Relaxed crystal structures

ZnSiSb2 (I-42d), relaxed in HSEsol:
{"group": "I-42d", "cell": {"a": 6.019, "c": 11.83}, "sites": [["Zn", "4a", 0, 0, 0], ["Si", "4b", 0, 0, 0.5], ["Sb", "8d", 0.2561, 0.25, 0.125]]}

RhZn8Si7Sb16 (I-4), relaxed in HSEsol:
{"group": "I-4", "cell": {"a": 8.532, "c": 23.435}, "sites": [["Rh", "2a", 0, 0, 0], ["Zn", "4e", 0, 0, 0.2494], ["Zn", "4f", 0, 0.5, 0], ["Zn", "8g", 0.2496, 0.25, 0.1248], ["Si", "2b", 0, 0, 0.5], ["Si", "2c", 0, 0.5, 0.25], ["Si", "2d", 0, 0.5, 0.75], ["Si", "8g", 0.2474, 0.2518, 0.876], ["Sb", "8g", 0.0016, 0.2432, 0.9396], ["Sb", "8g", 0.0022, 0.7472, 0.6876], ["Sb", "8g", 0.0035, 0.2469, 0.4375], ["Sb", "8g", 0.0046, 0.7469, 0.1869]]}

Zn8AlSi7Sb16 (I-4), relaxed in HSEsol:
{"group": "I-4", "cell": {"a": 8.516, "c": 23.758}, "sites": [["Zn", "4e", 0, 0, 0.2465], ["Zn", "4f", 0, 0.5, 0.0017], ["Zn", "8g", 0.2458, 0.251, 0.3751], ["Al", "2a", 0, 0, 0], ["Si", "2b", 0, 0, 0.5], ["Si", "2c", 0, 0.5, 0.25], ["Si", "2d", 0, 0.5, 0.75], ["Si", "8g", 0.2458, 0.7513, 0.3745], ["Sb", "8g", 0.0024, 0.2477, 0.5622], ["Sb", "8g", 0.0021, 0.7512, 0.3104], ["Sb", "8g", 0.0029, 0.7446, 0.814], ["Sb", "8g", 0.0051, 0.2506, 0.0644]]}

ScZn8Si7Sb16 (I-4), relaxed in HSEsol:
{"group": "I-4", "cell": {"a": 8.507, "c": 24.12}, "sites": [["Sc", "2a", 0, 0, 0], ["Zn", "4e", 0, 0, 0.242], ["Zn", "4f", 0, 0.5, 0.0022], ["Zn", "8g", 0.2424, 0.2478, 0.3739], ["Si", "2b", 0, 0, 0.5], ["Si", "2c", 0, 0.5, 0.25], ["Si", "2d", 0, 0.5, 0.75], ["Si", "8g", 0.2397, 0.7579, 0.3726], ["Sb", "8g", 0.0003, 0.2432, 0.3074], ["Sb", "8g", 0.0011, 0.2472, 0.5618], ["Sb", "8g", 0.0039, 0.7411, 0.815], ["Sb", "8g", 0.0091, 0.2597, 0.0702]]}

VZn8Si7Sb16 (I-4), no spin, relaxed in HSEsol:
{"group": "I-4", "cell": {"a": 8.499, "c": 23.782}, "sites": [["V", "2a", 0, 0, 0], ["Zn", "4e", 0, 0, 0.2473], ["Zn", "4f", 0, 0.5, -0.0003], ["Zn", "8g", 0.2522, 0.2474, 0.1247], ["Si", "2b", 0, 0, 0.5], ["Si", "2c", 0, 0.5, 0.25], ["Si", "2d", 0, 0.5, 0.75], ["Si", "8g", 0.2543, 0.2543, 0.8739], ["Sb", "8g", 0.0101, 0.2435, 0.9371], ["Sb", "8g", 0.0005, 0.7499, 0.689], ["Sb", "8g", 0.0009, 0.2467, 0.4377], ["Sb", "8g", 0.0032, 0.7451, 0.1866]]}

RhZn8Si7Sb16 (I-4), relaxed in PBEsol:
{"group": "I-4", "cell": {"a": 8.526, "c": 23.675}, "sites": [["Rh", "2a", 0, 0, 0], ["Zn", "4e", 0, 0, 0.2486], ["Zn", "4f", 0, 0.5, 0.0004], ["Zn", "8g", 0.2491, 0.2494, 0.3752], ["Si", "2b", 0, 0, 0.5], ["Si", "2c", 0, 0.5, 0.25], ["Si", "2d", 0, 0.5, 0.75], ["Si", "8g", 0.2465, 0.2522, 0.124], ["Sb", "8g", 0.0009, 0.7497, 0.3121], ["Sb", "8g", 0.0011, 0.7567, 0.0604], ["Sb", "8g", 0.0026, 0.2487, 0.5624], ["Sb", "8g", 0.0027, 0.7479, 0.8134]]}

TcZn8Si7Sb16 (I-4), relaxed in PBEsol:
{"group": "I-4", "cell": {"a": 8.516, "c": 23.839}, "sites": [["Tc", "2a", 0, 0, 0], ["Zn", "4e", 0, 0, 0.2474], ["Zn", "4f", 0, 0.5, 0.0006], ["Zn", "8g", 0.2479, 0.2497, 0.375], ["Si", "2b", 0, 0, 0.5], ["Si", "2c", 0, 0.5, 0.25], ["Si", "2d", 0, 0.5, 0.75], ["Si", "8g", 0.2465, 0.7512, 0.3747], ["Sb", "8g", 0.0002, 0.2487, 0.3112], ["Sb", "8g", 0.0011, 0.2484, 0.5622], ["Sb", "8g", 0.002, 0.7468, 0.8135], ["Sb", "8g", 0.0032, 0.2426, 0.0623]]}

RuZn8Si7Sb16 (I-4), relaxed in HSEsol:
{"group": "I-4", "cell": {"a": 8.501, "c": 23.645}, "sites": [["Ru", "2a", 0, 0, 0], ["Zn", "4e", 0, 0, 0.2494], ["Zn", "4f", 0, 0.5, 0.0008], ["Zn", "8g", 0.2493, 0.2501, 0.6247], ["Si", "2b", 0, 0, 0.5], ["Si", "2c", 0, 0.5, 0.25], ["Si", "2d", 0, 0.5, 0.75], ["Si", "8g", 0.2493, 0.2507, 0.3749], ["Sb", "8g", 0.0021, 0.2524, 0.3124], ["Sb", "8g", 0.003, 0.2535, 0.8127], ["Sb", "8g", 0.0036, 0.7525, 0.5623], ["Sb", "8g", 0.0036, 0.7593, 0.0618]]}

Zn8GeSi7Sb16 (I-4), relaxed in HSEsol:
{"group": "I-4", "cell": {"a": 8.533, "c": 23.642}, "sites": [["Zn", "4e", 0, 0, 0.2491], ["Zn", "4f", 0, 0.5, 0.0001], ["Zn", "8g", 0.2487, 0.2496, 0.3745], ["Ge", "2a", 0, 0, 0], ["Si", "2b", 0, 0, 0.5], ["Si", "2c", 0, 0.5, 0.25], ["Si", "2d", 0, 0.5, 0.75], ["Si", "8g", 0.2489, 0.2492, 0.6253], ["Sb", "8g", 0.003, 0.2522, 0.6881], ["Sb", "8g", 0.0028, 0.7491, 0.9361], ["Sb", "8g", 0.0033, 0.7533, 0.4375], ["Sb", "8g", 0.0036, 0.2538, 0.1873]]}

Zn8GaSi7Sb16 (I-4), relaxed in HSEsol:
{"group": "I-4", "cell": {"a": 8.508, "c": 23.757}, "sites": [["Zn", "4e", 0, 0, 0.2471], ["Zn", "4f", 0, 0.5, 0.0016], ["Zn", "8g", 0.2464, 0.2506, 0.3751], ["Ga", "2a", 0, 0, 0], ["Si", "2b", 0, 0, 0.5], ["Si", "2c", 0, 0.5, 0.25], ["Si", "2d", 0, 0.5, 0.75], ["Si", "8g", 0.2467, 0.7504, 0.3748], ["Sb", "8g", 0.0027, 0.2478, 0.5622], ["Sb", "8g", 0.0029, 0.7451, 0.8137], ["Sb", "8g", 0.0025, 0.7506, 0.3108], ["Sb", "8g", 0.0038, 0.2494, 0.0639]]}

TiZn8Si7Sb16 (I-4), relaxed in HSEsol:
{"group": "I-4", "cell": {"a": 8.532, "c": 23.763}, "sites": [["Ti", "2a", 0, 0, 0], ["Zn", "4e", 0, 0, 0.246], ["Zn", "4f", 0, 0.5, 0.0009], ["Zn", "8g", 0.2467, 0.2502, 0.3747], ["Si", "2b", 0, 0, 0.5], ["Si", "2c", 0, 0.5, 0.25], ["Si", "2d", 0, 0.5, 0.75], ["Si", "8g", 0.2435, 0.2443, 0.6266], ["Sb", "8g", 0.0007, 0.2467, 0.562], ["Sb", "8g", 0.0006, 0.7514, 0.31], ["Sb", "8g", 0.0037, 0.7441, 0.8138], ["Sb", "8g", 0.0106, 0.2508, 0.0657]]}

HfZn8Si7Sb16 (I-4), relaxed in HSEsol:
{"group": "I-4", "cell": {"a": 8.55, "c": 23.893}, "sites": [["Hf", "2a", 0, 0, 0], ["Zn", "4e", 0, 0, 0.2439], ["Zn", "4f", 0, 0.5, 0.0004], ["Zn", "8g", 0.2451, 0.2489, 0.3741], ["Si", "2b", 0, 0, 0.5], ["Si", "2c", 0, 0.5, 0.25], ["Si", "2d", 0, 0.5, 0.75], ["Si", "8g", 0.2402, 0.2413, 0.6278], ["Sb", "8g", 0.0005, 0.2462, 0.3085], ["Sb", "8g", 0.0003, 0.246, 0.5621], ["Sb", "8g", 0.0042, 0.7425, 0.8143], ["Sb", "8g", 0.0124, 0.2591, 0.0686]]}

TaZn8GaSi6Sb16 (I-4), no spin, relaxed in HSEsol:
{"group": "I-4", "cell": {"a": 8.561, "c": 23.777}, "sites": [["Ta", "2a", 0, 0, 0], ["Zn", "4e", 0, 0, 0.2492], ["Zn", "4f", 0, 0.5, 0.0022], ["Zn", "8g", 0.2467, 0.2441, 0.3738], ["Si", "2b", 0, 0, 0.5], ["Ga", "2c", 0, 0.5, 0.25], ["Si", "2d", 0, 0.5, 0.75], ["Si", "8g", 0.2373, 0.2456, 0.627], ["Sb", "8g", -0.0022, 0.2479, 0.3116], ["Sb", "8g", 0.0001, 0.2492, 0.5604], ["Sb", "8g", 0.0036, 0.7458, 0.8129], ["Sb", "8g", 0.0122, 0.2491, 0.0668]]}

RhZn8GaSi6Sb16 (I-4), no spin, relaxed in HSEsol:
{"group": "I-4", "cell": {"a": 8.52, "c": 23.589}, "sites": [["Rh", "2a", 0, 0, 0], ["Zn", "4e", 0, 0, 0.2491], ["Zn", "4f", 0, 0.5, 0.0022], ["Zn", "8g", 0.2459, 0.2501, 0.1255], ["Si", "2b", 0, 0, 0.5], ["Ga", "2c", 0, 0.5, 0.25], ["Si", "2d", 0, 0.5, 0.75], ["Si", "8g", 0.2452, 0.2488, 0.8754], ["Sb", "8g", 0.0009, 0.2432, 0.9396], ["Sb", "8g", 0.0021, 0.7465, 0.6869], ["Sb", "8g", 0.0047, 0.2458, 0.4366], ["Sb", "8g", 0.0052, 0.75, 0.1872]]}
